Relaxed structures from a DFT study of MeCHO adsorbed on bare monoclinic WO3(001)

They can include metastable forms and reference structures, such as a clean host or a free molecule. Learned potentials proposed many of the starting structures, and made any amorphous part.

A slab (C2H4O97W32), relaxed in r2SCAN+rVV10 with the first 64 atoms held:
135
Lattice="10.4162 0 0 -0.0416 10.4161 0 0 0 37" pbc="T T F"
O 4.424 1.112 5
O 9.318 1.441 5.007
O 9.612 6.32 5
O 4.089 6.649 5.007
W 4.149 1.048 6.661
W 9.277 1.123 6.662
O 8.126 4.812 6.746
O 2.88 4.854 6.699
W 4.048 6.331 6.662
W 9.336 6.256 6.661
O 2.897 10.02 6.746
O 8.067 10.062 6.699
O 2.665 2.281 6.782
O 5.561 5.127 6.781
O 7.852 7.489 6.782
O 0.332 10.335 6.781
O 7.856 2.3 7.171
O 0.109 2.528 7.24
O 5.28 2.561 7.194
O 0.368 5.108 7.168
O 2.628 7.508 7.171
O 5.297 7.737 7.24
O 0.051 7.769 7.194
O 5.555 10.316 7.168
W 1.564 3.659 7.407
W 6.673 3.763 7.408
W 6.751 8.867 7.407
W 1.444 8.971 7.408
O 9.296 0.739 8.964
O 3.805 1.02 8.976
O 4.067 5.947 8.964
O 8.992 6.228 8.976
O 1.916 3.687 9.095
O 6.723 4.072 9.104
O 7.103 8.895 9.095
O 1.494 9.28 9.104
W 4.215 0.994 10.665
W 9.344 1.102 10.664
O 0.459 2.131 10.727
O 5.624 2.179 10.667
O 8.207 2.538 10.728
O 0.05 4.708 10.725
W 9.402 6.202 10.665
W 4.115 6.31 10.664
O 5.646 7.339 10.727
O 0.395 7.387 10.667
O 2.978 7.746 10.728
O 5.237 9.916 10.725
O 3.039 2.491 11.233
O 5.211 4.751 11.222
O 2.626 5.152 11.223
O 8.226 7.699 11.233
O -0.018 9.959 11.222
O 7.813 10.36 11.223
W 1.601 3.622 11.293
W 6.707 3.693 11.293
O 7.883 5.107 11.284
W 6.788 8.83 11.293
W 1.478 8.902 11.293
O 2.654 10.315 11.284
O 4.554 1.029 12.857
O 9.432 1.367 12.868
O 9.741 6.237 12.857
O 4.203 6.575 12.868
O 6.736 3.252 12.977
O 1.2 3.594 12.988
O 1.509 8.461 12.977
O 6.387 8.802 12.987
W 9.464 0.92 14.547
W 4.146 0.994 14.548
W 9.329 6.199 14.547
O 8.253 9.925 14.544
O 2.719 2.139 14.602
O 3.057 4.727 14.563
O 8.318 4.67 14.606
O 5.739 5.085 14.632
W 4.236 6.131 14.561
O 7.904 7.342 14.603
O 3.09 9.886 14.613
O 0.513 10.294 14.608
O 7.964 2.076 15.108
O 5.292 2.496 15.126
O 0.478 5.128 15.123
O 2.738 7.305 15.12
O 0.062 7.701 15.12
O 5.671 10.342 15.114
O 0.124 2.445 15.171
W 6.823 3.509 15.178
W 1.531 3.626 15.172
O 5.323 7.659 15.182
W 1.586 8.723 15.173
W 6.724 8.841 15.174
O 9.463 0.533 16.734
O 3.83 0.937 16.736
O 4.224 5.782 16.748
O 9 6.143 16.733
O 1.934 3.576 16.864
O 6.907 3.867 16.879
O 7.159 8.839 16.858
O 1.622 9.118 16.871
W 9.519 0.825 18.433
W 4.189 0.977 18.423
W 9.37 6.179 18.417
W 4.314 6.069 18.466
O 5.714 7.28 18.539
O 3.088 7.579 18.542
O 5.665 2.067 18.585
O 0.424 7.279 18.571
O 0.486 2.034 18.665
O 8.341 2.315 18.687
O 0.123 4.698 18.654
O 5.325 9.919 18.674
O 5.39 4.654 18.985
O 2.771 5.028 19.005
O 3.104 2.358 19.051
W 1.597 3.585 19.14
O 8.291 7.559 19.055
W 1.71 8.688 19.116
O 0.143 9.876 19.067
O 2.816 10.206 19.141
O 7.995 10.235 19.101
W 6.927 3.482 19.161
O 8.053 4.984 19.155
W 6.784 8.785 19.151
O 4.321 6.509 20.682
O 6.836 3.179 20.823
O 1.363 3.565 20.82
O 1.708 8.302 20.775
O 6.497 8.688 20.814
H 2.531 5.812 21.276
C 3.454 6.35 21.534
C 3.622 6.825 22.918
H 4.558 7.363 23.041
H 2.767 7.456 23.171
H 3.576 5.962 23.589

A slab (C2H4O97W32), relaxed in r2SCAN+rVV10 with the first 64 atoms held:
135
Lattice="10.4162 0 0 -0.0416 10.4161 0 0 0 37" pbc="T T F"
O 4.424 1.112 5
O 9.318 1.441 5.007
O 9.612 6.32 5
O 4.089 6.649 5.007
W 4.149 1.048 6.661
W 9.277 1.123 6.662
O 8.126 4.812 6.746
O 2.88 4.854 6.699
W 4.048 6.331 6.662
W 9.336 6.256 6.661
O 2.897 10.02 6.746
O 8.067 10.062 6.699
O 2.665 2.281 6.782
O 5.561 5.127 6.781
O 7.852 7.489 6.782
O 0.332 10.335 6.781
O 7.856 2.3 7.171
O 0.109 2.528 7.24
O 5.28 2.561 7.194
O 0.368 5.108 7.168
O 2.628 7.508 7.171
O 5.297 7.737 7.24
O 0.051 7.769 7.194
O 5.555 10.316 7.168
W 1.564 3.659 7.407
W 6.673 3.763 7.408
W 6.751 8.867 7.407
W 1.444 8.971 7.408
O 9.296 0.739 8.964
O 3.805 1.02 8.976
O 4.067 5.947 8.964
O 8.992 6.228 8.976
O 1.916 3.687 9.095
O 6.723 4.072 9.104
O 7.103 8.895 9.095
O 1.494 9.28 9.104
W 4.215 0.994 10.665
W 9.344 1.102 10.664
O 0.459 2.131 10.727
O 5.624 2.179 10.667
O 8.207 2.538 10.728
O 0.05 4.708 10.725
W 9.402 6.202 10.665
W 4.115 6.31 10.664
O 5.646 7.339 10.727
O 0.395 7.387 10.667
O 2.978 7.746 10.728
O 5.237 9.916 10.725
O 3.039 2.491 11.233
O 5.211 4.751 11.222
O 2.626 5.152 11.223
O 8.226 7.699 11.233
O -0.018 9.959 11.222
O 7.813 10.36 11.223
W 1.601 3.622 11.293
W 6.707 3.693 11.293
O 7.883 5.107 11.284
W 6.788 8.83 11.293
W 1.478 8.902 11.293
O 2.654 10.315 11.284
O 4.554 1.029 12.857
O 9.432 1.367 12.868
O 9.741 6.237 12.857
O 4.203 6.575 12.868
O 6.741 3.25 12.976
O 1.203 3.587 12.988
O 1.513 8.461 12.977
O 6.391 8.794 12.988
W 9.468 0.916 14.548
W 4.154 0.987 14.548
O 3.071 4.713 14.548
W 4.238 6.123 14.548
O 2.719 2.124 14.606
O 8.325 4.671 14.62
O 5.748 5.085 14.616
W 9.344 6.194 14.562
O 7.917 7.341 14.629
O 3.099 9.875 14.605
O 8.255 9.925 14.551
O 0.518 10.293 14.617
O 7.969 2.081 15.114
O 5.292 2.493 15.114
O 0.498 5.123 15.113
O 2.745 7.29 15.118
O 0.078 7.703 15.125
O 5.677 10.337 15.101
O 0.132 2.441 15.185
W 6.823 3.508 15.174
W 1.542 3.615 15.174
O 5.323 7.65 15.18
W 1.601 8.72 15.175
W 6.725 8.83 15.175
O 9.453 0.53 16.725
O 3.848 0.916 16.744
O 4.233 5.741 16.727
O 9.074 6.133 16.757
O 1.981 3.583 16.858
O 6.862 3.866 16.875
O 7.116 8.839 16.87
O 1.674 9.112 16.874
W 9.514 0.844 18.42
W 4.195 0.959 18.433
W 4.292 6.048 18.423
W 9.423 6.165 18.465
O 0.473 7.306 18.495
O 0.498 2.025 18.64
O 5.659 2.067 18.597
O 0.171 4.667 18.575
O 5.679 7.248 18.642
O 8.337 2.321 18.655
O 3.12 7.538 18.668
O 5.327 9.91 18.711
O 8.29 7.59 18.968
O 0.136 9.876 19.049
O 3.108 2.342 19.061
W 1.612 3.576 19.149
O 5.363 4.672 19.058
O 2.807 5.032 19.088
O 8.028 4.976 19.071
W 1.685 8.691 19.129
O 7.994 10.247 19.107
W 6.916 3.489 19.153
W 6.81 8.78 19.158
O 2.82 10.191 19.153
O 9.823 6.135 20.698
O 6.887 3.189 20.817
O 1.311 3.526 20.811
O 1.583 8.342 20.791
O 6.588 8.663 20.834
H 9.359 8.035 21.165
C 9.741 7.059 21.499
C 10.097 6.903 22.92
H 0.078 5.912 23.122
H 0.402 7.68 23.184
H 9.201 7.092 23.521

A slab (C2H4O97W32), relaxed in r2SCAN+rVV10 with the first 64 atoms held:
135
Lattice="10.4162 0 0 -0.0416 10.4161 0 0 0 37" pbc="T T F"
O 4.424 1.112 5
O 9.318 1.441 5.007
O 9.612 6.32 5
O 4.089 6.649 5.007
W 4.149 1.048 6.661
W 9.277 1.123 6.662
O 8.126 4.812 6.746
O 2.88 4.854 6.699
W 4.048 6.331 6.662
W 9.336 6.256 6.661
O 2.897 10.02 6.746
O 8.067 10.062 6.699
O 2.665 2.281 6.782
O 5.561 5.127 6.781
O 7.852 7.489 6.782
O 0.332 10.335 6.781
O 7.856 2.3 7.171
O 0.109 2.528 7.24
O 5.28 2.561 7.194
O 0.368 5.108 7.168
O 2.628 7.508 7.171
O 5.297 7.737 7.24
O 0.051 7.769 7.194
O 5.555 10.316 7.168
W 1.564 3.659 7.407
W 6.673 3.763 7.408
W 6.751 8.867 7.407
W 1.444 8.971 7.408
O 9.296 0.739 8.964
O 3.805 1.02 8.976
O 4.067 5.947 8.964
O 8.992 6.228 8.976
O 1.916 3.687 9.095
O 6.723 4.072 9.104
O 7.103 8.895 9.095
O 1.494 9.28 9.104
W 4.215 0.994 10.665
W 9.344 1.102 10.664
O 0.459 2.131 10.727
O 5.624 2.179 10.667
O 8.207 2.538 10.728
O 0.05 4.708 10.725
W 9.402 6.202 10.665
W 4.115 6.31 10.664
O 5.646 7.339 10.727
O 0.395 7.387 10.667
O 2.978 7.746 10.728
O 5.237 9.916 10.725
O 3.039 2.491 11.233
O 5.211 4.751 11.222
O 2.626 5.152 11.223
O 8.226 7.699 11.233
O -0.018 9.959 11.222
O 7.813 10.36 11.223
W 1.601 3.622 11.293
W 6.707 3.693 11.293
O 7.883 5.107 11.284
W 6.788 8.83 11.293
W 1.478 8.902 11.293
O 2.654 10.315 11.284
O 4.554 1.029 12.857
O 9.432 1.367 12.868
O 9.741 6.237 12.857
O 4.203 6.575 12.868
O 6.741 3.25 12.976
O 1.202 3.587 12.988
O 1.512 8.459 12.976
O 6.389 8.796 12.988
W 9.467 0.915 14.548
O 3.063 4.718 14.548
W 4.239 6.123 14.548
W 9.339 6.196 14.547
O 8.256 9.922 14.549
W 4.155 0.988 14.562
O 2.729 2.134 14.625
O 8.327 4.668 14.603
O 5.745 5.082 14.613
O 7.905 7.333 14.6
O 3.095 9.879 14.62
O 0.518 10.291 14.615
O 7.975 2.081 15.119
O 5.306 2.492 15.127
O 0.485 5.129 15.108
O 2.74 7.289 15.115
O 0.063 7.7 15.113
O 5.683 10.329 15.116
O 0.136 2.441 15.181
W 6.831 3.511 15.176
W 1.536 3.624 15.176
O 5.319 7.647 15.184
W 1.594 8.715 15.173
W 6.728 8.823 15.172
O 9.464 0.532 16.725
O 4.225 5.729 16.725
O 9.019 6.139 16.742
O 3.876 0.927 16.758
O 1.936 3.629 16.868
O 6.906 3.908 16.869
O 7.167 8.787 16.858
O 1.63 9.073 16.876
W 9.521 0.849 18.42
W 4.285 6.047 18.419
W 9.367 6.175 18.432
W 4.225 0.991 18.465
O 5.7 2.104 18.488
O 0.493 2.045 18.631
O 5.681 7.234 18.635
O 0.421 7.28 18.603
O 3.101 7.519 18.647
O 5.362 9.882 18.561
O 8.346 2.323 18.666
O 0.14 4.712 18.69
O 3.09 2.375 18.978
O 5.372 4.672 19.054
O 2.81 5.032 19.112
O 8.281 7.551 19.067
W 1.681 8.697 19.142
W 6.784 8.798 19.126
O 0.141 9.889 19.064
O 2.813 10.168 19.07
O 8 10.23 19.079
W 6.911 3.483 19.152
W 1.606 3.587 19.162
O 8.056 4.98 19.156
O 4.668 0.994 20.688
O 6.847 3.139 20.805
O 1.353 3.473 20.83
O 1.678 8.402 20.813
O 6.453 8.773 20.794
H 3.92 9.611 21.246
C 4.493 0.116 21.525
C 4.943 0.262 22.92
H 5.468 1.202 23.069
H 5.539 9.826 23.167
H 4.07 0.194 23.576

A slab (C2H4O97W32), relaxed in r2SCAN+rVV10 with the first 64 atoms held:
135
Lattice="10.4162 0 0 -0.0416 10.4161 0 0 0 37" pbc="T T F"
O 4.424 1.112 5
O 9.318 1.441 5.007
O 9.612 6.32 5
O 4.089 6.649 5.007
W 4.149 1.048 6.661
W 9.277 1.123 6.662
O 8.126 4.812 6.746
O 2.88 4.854 6.699
W 4.048 6.331 6.662
W 9.336 6.256 6.661
O 2.897 10.02 6.746
O 8.067 10.062 6.699
O 2.665 2.281 6.782
O 5.561 5.127 6.781
O 7.852 7.489 6.782
O 0.332 10.335 6.781
O 7.856 2.3 7.171
O 0.109 2.528 7.24
O 5.28 2.561 7.194
O 0.368 5.108 7.168
O 2.628 7.508 7.171
O 5.297 7.737 7.24
O 0.051 7.769 7.194
O 5.555 10.316 7.168
W 1.564 3.659 7.407
W 6.673 3.763 7.408
W 6.751 8.867 7.407
W 1.444 8.971 7.408
O 9.296 0.739 8.964
O 3.805 1.02 8.976
O 4.067 5.947 8.964
O 8.992 6.228 8.976
O 1.916 3.687 9.095
O 6.723 4.072 9.104
O 7.103 8.895 9.095
O 1.494 9.28 9.104
W 4.215 0.994 10.665
W 9.344 1.102 10.664
O 0.459 2.131 10.727
O 5.624 2.179 10.667
O 8.207 2.538 10.728
O 0.05 4.708 10.725
W 9.402 6.202 10.665
W 4.115 6.31 10.664
O 5.646 7.339 10.727
O 0.395 7.387 10.667
O 2.978 7.746 10.728
O 5.237 9.916 10.725
O 3.039 2.491 11.233
O 5.211 4.751 11.222
O 2.626 5.152 11.223
O 8.226 7.699 11.233
O -0.018 9.959 11.222
O 7.813 10.36 11.223
W 1.601 3.622 11.293
W 6.707 3.693 11.293
O 7.883 5.107 11.284
W 6.788 8.83 11.293
W 1.478 8.902 11.293
O 2.654 10.315 11.284
O 4.554 1.029 12.857
O 9.432 1.367 12.868
O 9.741 6.237 12.857
O 4.203 6.575 12.868
O 6.734 3.255 12.977
O 1.2 3.593 12.988
O 1.507 8.463 12.977
O 6.389 8.802 12.988
W 9.461 0.922 14.548
W 4.146 0.993 14.549
W 9.332 6.198 14.548
O 8.254 9.923 14.546
O 2.718 2.137 14.603
O 3.06 4.725 14.564
O 8.319 4.67 14.608
O 5.739 5.087 14.639
W 4.233 6.133 14.562
O 7.905 7.341 14.609
O 3.09 9.886 14.613
O 0.512 10.296 14.617
O 7.96 2.077 15.099
O 5.291 2.497 15.128
O 0.48 5.128 15.12
O 2.737 7.305 15.113
O 0.061 7.701 15.123
O 5.673 10.343 15.114
O 0.123 2.445 15.173
W 6.82 3.51 15.177
W 1.531 3.624 15.173
O 5.322 7.662 15.179
W 1.584 8.725 15.177
W 6.725 8.84 15.173
O 9.443 0.545 16.735
O 3.829 0.934 16.738
O 4.215 5.804 16.748
O 9.011 6.137 16.737
O 1.935 3.579 16.863
O 6.913 3.857 16.881
O 7.154 8.834 16.863
O 1.628 9.111 16.874
W 9.509 0.839 18.433
W 4.182 0.967 18.426
W 9.374 6.171 18.422
W 4.28 6.083 18.469
O 0.484 2.035 18.649
O 5.664 2.055 18.599
O 0.426 7.277 18.586
O 5.715 7.271 18.555
O 3.085 7.572 18.589
O 8.334 2.317 18.71
O 0.122 4.694 18.666
O 5.325 9.909 18.666
O 5.387 4.654 18.962
O 2.775 5.016 19.014
O 3.103 2.352 19.05
O 8.296 7.559 19.052
W 6.785 8.782 19.134
O 0.133 9.884 19.063
O 7.988 10.233 19.102
W 6.903 3.488 19.157
W 1.599 3.58 19.154
O 8.044 4.989 19.156
W 1.683 8.694 19.152
O 2.819 10.199 19.15
O 4.292 6.424 20.72
O 6.804 3.223 20.828
O 1.351 3.528 20.826
O 1.652 8.354 20.806
O 6.49 8.658 20.804
H 6.232 5.999 21.047
C 5.262 6.318 21.46
C 5.186 6.566 22.909
H 4.192 6.892 23.206
H 5.94 7.311 23.173
H 5.465 5.644 23.429
